Relaxed structures from a DFT study of these cases:
- the etch reaction Mo(s) + HCOOH(g) → Mo(HCOO)(g) + 0.5 H2(g) of bulk Mo (Im-3m)
- the reaction Mo(HCOO)* → Mo(HCOO)(g) at the added Mo atom (originally bonded to 4 Mo) on Mo(110) with an adatom
- the reaction Mo* + HCOOH(g) → Mo(HCOO)(g) + 0.5 H2(g) at the added Mo atom (originally bonded to 4 Mo) on Mo(110) with an adatom
- the reaction Mo* + HCOOH(g) → Mo(HCOO)* + 0.5 H2(g) at the added Mo atom (originally bonded to 4 Mo) on Mo(110) with an adatom
- the added Mo atom (originally bonded to 4 Mo) carrying 1 HCOO on Mo(110) with an adatom

They can include metastable forms and reference structures, such as a clean host or a free molecule. Learned potentials proposed many of the starting structures, and made any amorphous part.

A slab (1 C, 1 H, 76 Mo and 2 O atoms), relaxed in r2SCAN+rVV10 with the first 25 atoms held:
80
Lattice="15.7201 0 0 7.8601 11.1158 0 0 0 25" pbc="T T F"
Mo 0 0 6
Mo 3.144 0 6
Mo 6.288 0 6
Mo 9.432 0 6
Mo 12.576 0 6
Mo 1.572 2.223 6
Mo 4.716 2.223 6
Mo 7.86 2.223 6
Mo 11.004 2.223 6
Mo 14.148 2.223 6
Mo 3.144 4.446 6
Mo 6.288 4.446 6
Mo 9.432 4.446 6
Mo 12.576 4.446 6
Mo 15.72 4.446 6
Mo 4.716 6.67 6
Mo 7.86 6.67 6
Mo 11.004 6.67 6
Mo 14.148 6.67 6
Mo 17.292 6.67 6
Mo 6.288 8.893 6
Mo 9.432 8.893 6
Mo 12.576 8.893 6
Mo 15.72 8.893 6
Mo 18.864 8.893 6
Mo 1.569 0.003 8.144
Mo 4.72 0.003 8.139
Mo 3.146 2.226 8.15
Mo 6.301 2.219 8.146
Mo 12.586 2.224 8.135
Mo 15.713 2.218 8.146
Mo 11.011 4.444 8.115
Mo 7.836 4.456 8.112
Mo 14.174 4.452 8.126
Mo 6.291 6.676 8.14
Mo 9.429 6.677 8.141
Mo 12.584 6.678 8.145
Mo 15.718 6.676 8.147
Mo 18.861 6.667 8.148
Mo 7.863 8.894 8.139
Mo 11.005 8.892 8.145
Mo 14.147 8.893 8.137
Mo 17.287 8.898 8.137
Mo 20.437 8.884 8.124
Mo 15.728 11.106 8.145
Mo 22.001 11.111 8.142
Mo 11.001 0.004 8.164
Mo 9.428 2.211 8.153
Mo 4.71 4.444 8.15
Mo 17.296 4.444 8.15
Mo 7.805 2.212 10.244
Mo 0.018 0.006 10.295
Mo 3.144 0.012 10.291
Mo 1.576 2.212 10.298
Mo 4.696 2.211 10.295
Mo 14.156 2.188 10.287
Mo 3.141 4.437 10.295
Mo 12.573 4.45 10.318
Mo 15.706 4.448 10.261
Mo 6.293 4.457 10.261
Mo 9.428 4.463 10.313
Mo 7.858 6.715 10.302
Mo 14.15 6.715 10.304
Mo 17.298 6.679 10.285
Mo 20.433 6.676 10.288
Mo 6.291 8.877 10.296
Mo 9.441 8.895 10.288
Mo 12.572 8.89 10.287
Mo 15.737 8.913 10.3
Mo 18.875 8.895 10.286
Mo 14.136 11.108 10.289
Mo 20.472 11.073 10.259
Mo 10.989 2.257 10.428
Mo 11.005 6.659 10.37
Mo 17.327 11.044 10.392
O 10.177 1.132 12.132
Mo 10.971 4.266 12.136
C 10.07 1.635 13.302
O 10.468 2.785 13.591
H 9.611 1.009 14.072

A slab (1 C, 1 H, 76 Mo and 2 O atoms), relaxed in r2SCAN+rVV10 with the first 25 atoms held:
80
Lattice="15.7201 0 0 7.8601 11.1158 0 0 0 25" pbc="T T F"
Mo 0 0 6
Mo 3.144 0 6
Mo 6.288 0 6
Mo 9.432 0 6
Mo 12.576 0 6
Mo 1.572 2.223 6
Mo 4.716 2.223 6
Mo 7.86 2.223 6
Mo 11.004 2.223 6
Mo 14.148 2.223 6
Mo 3.144 4.446 6
Mo 6.288 4.446 6
Mo 9.432 4.446 6
Mo 12.576 4.446 6
Mo 15.72 4.446 6
Mo 4.716 6.67 6
Mo 7.86 6.67 6
Mo 11.004 6.67 6
Mo 14.148 6.67 6
Mo 17.292 6.67 6
Mo 6.288 8.893 6
Mo 9.432 8.893 6
Mo 12.576 8.893 6
Mo 15.72 8.893 6
Mo 18.864 8.893 6
Mo 1.576 0.002 8.137
Mo 11.004 0.007 8.139
Mo 3.147 2.224 8.147
Mo 6.295 2.225 8.146
Mo 15.717 2.218 8.139
Mo 4.715 4.45 8.147
Mo 7.851 4.449 8.131
Mo 10.987 4.444 8.147
Mo 14.157 4.437 8.125
Mo 17.291 4.442 8.149
Mo 6.277 6.669 8.146
Mo 9.393 6.662 8.115
Mo 12.582 6.675 8.094
Mo 15.745 6.675 8.135
Mo 7.863 8.899 8.146
Mo 11.002 8.904 8.138
Mo 14.158 8.9 8.143
Mo 17.294 8.898 8.145
Mo 12.58 11.112 8.148
Mo 15.722 11.112 8.132
Mo 22.01 11.11 8.134
Mo 9.434 2.237 8.168
Mo 12.569 2.217 8.151
Mo 18.867 6.669 8.151
Mo 20.435 8.893 8.151
Mo 9.429 0.005 10.289
Mo 12.568 0.015 10.302
Mo 1.583 2.219 10.297
Mo 4.711 2.232 10.284
Mo 7.828 2.211 10.261
Mo 14.159 2.201 10.287
Mo 3.154 4.438 10.301
Mo 6.29 4.442 10.289
Mo 15.737 4.402 10.286
Mo 12.662 4.471 10.307
Mo 7.885 6.643 10.259
Mo 4.721 6.665 10.289
Mo 10.991 6.685 10.274
Mo 14.159 6.683 10.31
Mo 17.283 6.67 10.268
Mo 9.42 8.945 10.297
Mo 15.72 8.933 10.306
Mo 18.869 8.909 10.289
Mo 21.996 8.912 10.29
Mo 11.008 11.11 10.289
Mo 14.134 11.089 10.292
Mo 23.574 11.109 10.296
Mo 10.986 2.17 10.372
Mo 9.463 4.466 10.387
Mo 12.57 8.852 10.382
Mo 12.441 6.341 12.102
O 10.356 3.454 12.165
C 11.057 3.759 13.199
O 11.637 4.841 13.409
H 11.13 2.974 13.962

A slab (1 C, 1 H, 76 Mo and 2 O atoms), relaxed in r2SCAN+rVV10 with the first 25 atoms held:
80
Lattice="15.7201 0 0 7.8601 11.1158 0 0 0 25" pbc="T T F"
Mo 0 0 6
Mo 3.144 0 6
Mo 6.288 0 6
Mo 9.432 0 6
Mo 12.576 0 6
Mo 1.572 2.223 6
Mo 4.716 2.223 6
Mo 7.86 2.223 6
Mo 11.004 2.223 6
Mo 14.148 2.223 6
Mo 3.144 4.446 6
Mo 6.288 4.446 6
Mo 9.432 4.446 6
Mo 12.576 4.446 6
Mo 15.72 4.446 6
Mo 4.716 6.67 6
Mo 7.86 6.67 6
Mo 11.004 6.67 6
Mo 14.148 6.67 6
Mo 17.292 6.67 6
Mo 6.288 8.893 6
Mo 9.432 8.893 6
Mo 12.576 8.893 6
Mo 15.72 8.893 6
Mo 18.864 8.893 6
Mo 1.569 0.003 8.139
Mo 4.719 0.003 8.144
Mo 6.295 2.218 8.146
Mo 9.422 2.224 8.135
Mo 15.706 2.219 8.148
Mo 10.996 4.444 8.115
Mo 7.833 4.452 8.125
Mo 14.173 4.456 8.111
Mo 6.29 6.676 8.147
Mo 9.424 6.678 8.144
Mo 12.579 6.677 8.14
Mo 15.716 6.674 8.141
Mo 18.867 6.667 8.149
Mo 7.861 8.894 8.137
Mo 11.003 8.892 8.146
Mo 14.145 8.895 8.139
Mo 17.291 8.884 8.124
Mo 20.44 8.898 8.136
Mo 15.727 11.112 8.142
Mo 22 11.106 8.145
Mo 11.007 0.003 8.164
Mo 3.142 2.226 8.151
Mo 12.579 2.211 8.153
Mo 4.712 4.445 8.15
Mo 17.297 4.445 8.151
Mo 14.202 2.212 10.244
Mo 3.143 0.01 10.292
Mo 6.27 0.006 10.296
Mo 1.592 2.211 10.293
Mo 4.713 2.212 10.298
Mo 7.852 2.188 10.288
Mo 3.146 4.439 10.295
Mo 6.303 4.448 10.261
Mo 9.436 4.448 10.317
Mo 12.58 4.463 10.314
Mo 15.714 4.457 10.263
Mo 7.858 6.715 10.302
Mo 14.15 6.714 10.3
Mo 17.294 6.676 10.288
Mo 20.431 6.679 10.286
Mo 9.434 8.891 10.286
Mo 12.567 8.896 10.287
Mo 15.717 8.878 10.294
Mo 18.855 8.895 10.285
Mo 21.991 8.913 10.301
Mo 7.873 11.107 10.29
Mo 17.257 11.075 10.259
Mo 11.021 2.256 10.426
Mo 11.002 6.659 10.369
Mo 20.402 11.043 10.392
O 11.825 1.127 12.132
Mo 11.038 4.263 12.135
C 11.915 1.626 13.305
O 11.523 2.779 13.592
H 12.352 0.992 14.082

A slab (1 C, 1 H, 76 Mo and 2 O atoms), relaxed in r2SCAN+rVV10 with the first 25 atoms held:
80
Lattice="15.7201 0 0 7.8601 11.1158 0 0 0 25" pbc="T T F"
Mo 0 0 6
Mo 3.144 0 6
Mo 6.288 0 6
Mo 9.432 0 6
Mo 12.576 0 6
Mo 1.572 2.223 6
Mo 4.716 2.223 6
Mo 7.86 2.223 6
Mo 11.004 2.223 6
Mo 14.148 2.223 6
Mo 3.144 4.446 6
Mo 6.288 4.446 6
Mo 9.432 4.446 6
Mo 12.576 4.446 6
Mo 15.72 4.446 6
Mo 4.716 6.67 6
Mo 7.86 6.67 6
Mo 11.004 6.67 6
Mo 14.148 6.67 6
Mo 17.292 6.67 6
Mo 6.288 8.893 6
Mo 9.432 8.893 6
Mo 12.576 8.893 6
Mo 15.72 8.893 6
Mo 18.864 8.893 6
Mo 1.575 0.002 8.139
Mo 4.717 -0.001 8.146
Mo 7.859 0.001 8.137
Mo 11 0.006 8.137
Mo 3.142 2.226 8.143
Mo 6.292 2.226 8.139
Mo 9.44 2.213 8.145
Mo 15.714 2.219 8.142
Mo 7.873 4.442 8.147
Mo 14.158 4.448 8.135
Mo 17.284 4.441 8.146
Mo 6.282 6.668 8.15
Mo 9.408 6.679 8.112
Mo 12.583 6.667 8.115
Mo 15.747 6.675 8.125
Mo 7.864 8.899 8.14
Mo 11.002 8.9 8.14
Mo 14.156 8.901 8.144
Mo 17.29 8.899 8.147
Mo 20.433 8.89 8.148
Mo 22.009 11.107 8.124
Mo 12.573 2.226 8.165
Mo 4.718 4.449 8.15
Mo 11 4.434 8.153
Mo 18.868 6.668 8.15
Mo 9.378 4.435 10.245
Mo 3.152 0.002 10.288
Mo 9.45 0.021 10.302
Mo 12.587 0.002 10.287
Mo 1.59 2.229 10.295
Mo 4.717 2.235 10.292
Mo 7.847 2.216 10.29
Mo 14.184 2.181 10.259
Mo 3.148 4.435 10.298
Mo 6.268 4.433 10.295
Mo 15.728 4.411 10.288
Mo 4.714 6.661 10.295
Mo 7.865 6.681 10.26
Mo 11 6.686 10.314
Mo 14.144 6.672 10.318
Mo 17.278 6.671 10.261
Mo 9.43 8.939 10.302
Mo 15.722 8.938 10.302
Mo 18.87 8.903 10.285
Mo 22.005 8.901 10.289
Mo 7.862 11.098 10.296
Mo 14.145 11.115 10.287
Mo 11.038 2.15 10.392
Mo 12.56 4.479 10.428
Mo 12.578 8.881 10.369
O 11.747 3.354 12.132
Mo 12.541 6.487 12.135
C 11.648 3.854 13.303
O 12.046 5.005 13.592
H 11.194 3.226 14.075

A slab (1 C, 1 H, 76 Mo and 2 O atoms), relaxed in r2SCAN+rVV10 with the first 25 atoms held:
80
Lattice="15.7201 0 0 7.8601 11.1158 0 0 0 25" pbc="T T F"
Mo 0 0 6
Mo 3.144 0 6
Mo 6.288 0 6
Mo 9.432 0 6
Mo 12.576 0 6
Mo 1.572 2.223 6
Mo 4.716 2.223 6
Mo 7.86 2.223 6
Mo 11.004 2.223 6
Mo 14.148 2.223 6
Mo 3.144 4.446 6
Mo 6.288 4.446 6
Mo 9.432 4.446 6
Mo 12.576 4.446 6
Mo 15.72 4.446 6
Mo 4.716 6.67 6
Mo 7.86 6.67 6
Mo 11.004 6.67 6
Mo 14.148 6.67 6
Mo 17.292 6.67 6
Mo 6.288 8.893 6
Mo 9.432 8.893 6
Mo 12.576 8.893 6
Mo 15.72 8.893 6
Mo 18.864 8.893 6
Mo 1.57 0.006 8.145
Mo 4.724 0.006 8.142
Mo 14.139 0.001 8.139
Mo 3.141 2.227 8.148
Mo 6.281 2.229 8.125
Mo 12.587 2.227 8.13
Mo 15.716 2.222 8.148
Mo 4.708 4.446 8.146
Mo 7.823 4.444 8.116
Mo 11.01 4.444 8.112
Mo 14.168 4.451 8.13
Mo 6.292 6.679 8.146
Mo 9.427 6.684 8.132
Mo 12.583 6.682 8.141
Mo 15.715 6.67 8.145
Mo 18.865 6.665 8.148
Mo 7.86 8.9 8.133
Mo 11.008 8.897 8.14
Mo 14.152 8.894 8.133
Mo 17.288 8.886 8.122
Mo 20.435 8.889 8.133
Mo 7.864 0.01 8.169
Mo 10.993 0.009 8.163
Mo 9.413 2.226 8.152
Mo 17.294 4.443 8.151
Mo 0.011 0 10.291
Mo 3.145 0.018 10.285
Mo 1.579 2.22 10.302
Mo 4.73 2.214 10.289
Mo 14.147 2.196 10.284
Mo 3.149 4.441 10.291
Mo 6.317 4.42 10.256
Mo 12.575 4.446 10.312
Mo 15.707 4.448 10.268
Mo 9.423 4.527 10.277
Mo 7.848 6.743 10.301
Mo 14.143 6.711 10.3
Mo 17.295 6.684 10.282
Mo 20.429 6.679 10.288
Mo 9.438 8.904 10.287
Mo 12.569 8.884 10.293
Mo 15.728 8.893 10.298
Mo 18.864 8.896 10.295
Mo 22.001 8.888 10.296
Mo 17.303 11.002 10.337
Mo 14.129 11.112 10.273
Mo 20.445 11.109 10.283
Mo 7.88 2.244 10.373
Mo 11.015 2.23 10.427
Mo 11.02 6.683 10.363
O 9.373 1.468 11.775
Mo 10.878 4.327 12.141
C 10.316 2.047 12.657
H 10.937 1.271 13.109
O 9.928 3.047 13.398

A molecule (1 C, 1 H, 1 Mo and 2 O atoms, net moment 5 μB), relaxed in r2SCAN+rVV10:
5
pbc="F F F"
Mo 1.96 0.164 -0.794
O 0.622 -0.484 0.584
C -0.532 -0.028 0.189
O -0.677 0.647 -0.823
H -1.374 -0.299 0.845
